Relaxed surfaces of BaAl2Ge2 (I4/mmm)

Miller indices refer to the conventional cell with roughly a = 4.2 Å, c = 13.3 Å. A slab's termination, or an adsorbate's site, needn't be the most stable one. Unless it was free, the lattice is the bulk crystal's, which may come from another functional.

A (001) slab (12 Al, 6 Ba and 12 Ge atoms), relaxed in PBEsol:
30
Lattice="6.0237 0 0 0 6.0237 0 0 0 34.3705" pbc="T T F"
Ba 0 0 8.308
Ge 3.012 0 9.459
Ge 0 3.012 9.461
Al 1.544 1.543 10.969
Al 4.48 1.543 10.969
Al 1.544 4.481 10.969
Al 4.48 4.481 10.969
Ge 0 0 12.396
Ge 3.012 3.012 12.533
Ba 3.012 0 14.126
Ba 0 3.012 14.111
Ge 0 0 15.696
Ge 3.012 3.012 15.719
Al 1.502 1.506 17.185
Al 4.521 1.506 17.185
Al 1.502 4.518 17.185
Al 4.521 4.518 17.185
Ge 3.012 0 18.651
Ge 0 3.012 18.675
Ba 3.012 3.012 20.244
Ba 0 0 20.259
Ge 3.012 0 21.838
Ge 0 3.012 21.974
Al 1.544 1.469 23.401
Al 4.48 1.469 23.401
Al 1.544 4.555 23.401
Al 4.48 4.555 23.401
Ge 0 0 24.91
Ge 3.012 3.012 24.911
Ba 0 3.012 26.063

A (001) slab (6 Al, 3 Ba and 6 Ge atoms), relaxed in PBEsol with the first 7 atoms held:
15
Lattice="4.2594 0 0 0 4.2594 0 0 0 32.7612" pbc="T T F"
Ge 0 0 12.481
Ba 2.13 2.13 14.09
Ge 0 0 15.699
Al 2.13 0 17.185
Al 0 2.13 17.185
Ge 2.13 2.13 18.671
Ba 0 0 20.28
Ba 0 0 8.305
Ge 2.13 2.13 9.467
Al 2.13 0 11.006
Al 0 2.13 11.006
Ge 2.13 2.13 21.62
Al 2.13 0 23.213
Al 0 2.13 23.213
Ge 0 0 24.655

A (105) slab (24 Al, 12 Ba and 24 Ge atoms), relaxed in PBEsol:
60
Lattice="8.5188 0 0 -2.1297 12.317 0 0 0 28.6439" pbc="T T F"
Ba -0.002 0.268 8.055
Ge 2.157 2.601 8.145
Ge 6.363 2.611 8.146
Al 2.125 5.083 8.61
Al 6.396 5.089 8.627
Al 4.258 3.348 9.474
Al 0.003 3.4 9.49
Ge 4.254 6.039 9.537
Ge 0.006 6.066 9.575
Ba 2.143 8.601 10.138
Ba 6.376 8.556 10.179
Ge -0.014 11.175 10.157
Ge 4.272 11.186 10.161
Al 2.154 1.495 10.492
Al 6.364 1.502 10.495
Al 2.127 11.97 11.41
Al 6.391 11.961 11.527
Ge 0.002 2.2 11.827
Ge 4.257 2.202 11.842
Ba 2.145 4.869 12.299
Ba 6.376 4.856 12.303
Ge -0.008 7.484 12.461
Ge 4.268 7.502 12.491
Al -0.021 10.134 12.581
Al 4.279 10.142 12.59
Al 2.126 8.32 13.736
Al 6.392 8.33 13.766
Ge 2.125 10.902 13.797
Ge 6.392 10.921 13.907
Ba 2.145 1.274 14.323
Ba 6.374 1.265 14.321
Ge -0.003 3.936 14.737
Ge 4.264 3.955 14.847
Al -0.003 6.526 14.878
Al 4.263 6.537 14.908
Al 2.11 4.715 16.054
Al 6.41 4.722 16.063
Ge 2.121 7.355 16.153
Ge 6.397 7.372 16.183
Ba 0.013 10.001 16.341
Ba 4.244 9.988 16.344
Ge -0.002 0.339 16.817
Ge 4.262 0.337 16.801
Al -0.002 2.895 17.117
Al 4.262 2.887 17.234
Al 2.154 1.038 18.149
Al 6.364 1.044 18.151
Ge 2.117 3.671 18.483
Ge 6.403 3.682 18.487
Ba 0.013 6.301 18.465
Ba 4.246 6.256 18.506
Ge 2.135 8.818 19.107
Ge 6.383 8.791 19.069
Al 2.131 11.509 19.17
Al 6.386 11.456 19.154
Al -0.007 9.767 20.017
Al 4.265 9.773 20.033
Ge 0.026 12.246 20.497
Ge 4.233 12.255 20.499
Ba 0.002 2.272 20.589

A (104) slab (36 Al, 18 Ba and 36 Ge atoms), relaxed in PBEsol:
90
Lattice="8.5188 0 0 0 21.0607 0 0 0 27.0673" pbc="T T F"
Ge 2.161 20.139 7.882
Ge 6.36 20.14 7.885
Al 2.128 1.598 8.05
Ba 0.001 17.808 8.028
Al 6.392 1.599 8.053
Ge 4.259 2.643 8.877
Ge 0.001 2.684 8.86
Al 0.002 0.028 9.113
Ge 4.263 7.802 9.085
Ge 8.515 7.801 9.084
Al 4.259 21.031 9.122
Ba 2.136 5.272 9.233
Ba 6.383 5.267 9.227
Al 0.001 10.328 9.197
Al 4.259 10.327 9.194
Ge 2.131 11.394 9.985
Ge 6.388 11.406 9.96
Al 2.13 8.751 10.285
Al 6.389 8.763 10.288
Ge 2.12 16.619 10.264
Ge 6.4 16.617 10.263
Al 2.157 19.287 10.33
Al 6.363 19.288 10.332
Ba 4.252 14.039 10.545
Ba 0.009 14.01 10.599
Al 4.26 17.561 11.428
Al 0.001 17.565 11.533
Al 4.262 7.108 11.61
Al 8.516 7.107 11.607
Ge 0.002 20.144 11.569
Ge 4.259 20.148 11.599
Ba 2.132 1.809 11.712
Ba 6.388 1.808 11.711
Ge 4.266 4.462 11.692
Ge 8.513 4.457 11.682
Ge 2.129 7.993 12.794
Ge 6.39 8.015 12.808
Al 2.115 15.949 12.822
Al 6.404 15.95 12.812
Al 2.129 5.416 12.87
Al 6.39 5.431 12.881
Ba 0.004 10.686 12.913
Ba 4.254 10.695 12.905
Ge 6.388 13.342 13.027
Ge 2.129 13.352 13.102
Ge 0.001 16.913 14.041
Ge 4.26 16.902 13.965
Al -0.001 3.763 14.187
Al 4.26 3.777 14.198
Al 4.274 14.305 14.245
Ba 2.135 19.56 14.162
Ba 6.385 19.568 14.155
Ge 0 1.179 14.26
Ge 4.26 1.201 14.273
Al 8.503 14.304 14.256
Ge 2.123 4.731 15.376
Ge 6.395 4.737 15.386
Ba 0.001 7.386 15.356
Ba 4.257 7.385 15.355
Al 2.127 2.085 15.458
Al 6.392 2.086 15.461
Ge 2.13 10.106 15.469
Ge 6.388 10.11 15.499
Al 6.388 12.69 15.535
Al 2.129 12.694 15.639
Ba 2.137 16.216 16.522
Ba 6.38 16.245 16.469
Al 0.026 10.966 16.735
Al 4.232 10.967 16.737
Al 0 0.431 16.779
Al 4.259 0.443 16.783
Ge 4.269 13.636 16.804
Ge 8.508 13.637 16.805
Ge 0.001 18.848 17.107
Ge 4.258 18.86 17.083
Ba 0.006 3.926 17.841
Ba 4.253 3.921 17.834
Al 2.13 9.223 17.945
Al 2.13 19.927 17.873
Al 6.388 19.926 17.87
Ge 2.126 1.392 17.982
Ge 6.393 1.393 17.983
Al 6.388 9.166 17.955
Ge 6.388 6.509 18.207
Ge 2.13 6.55 18.191
Al 4.261 7.596 19.018
Al 8.516 7.595 19.014
Ba 6.388 12.446 19.04
Ge 0.029 10.115 19.182
Ge 4.228 10.115 19.185
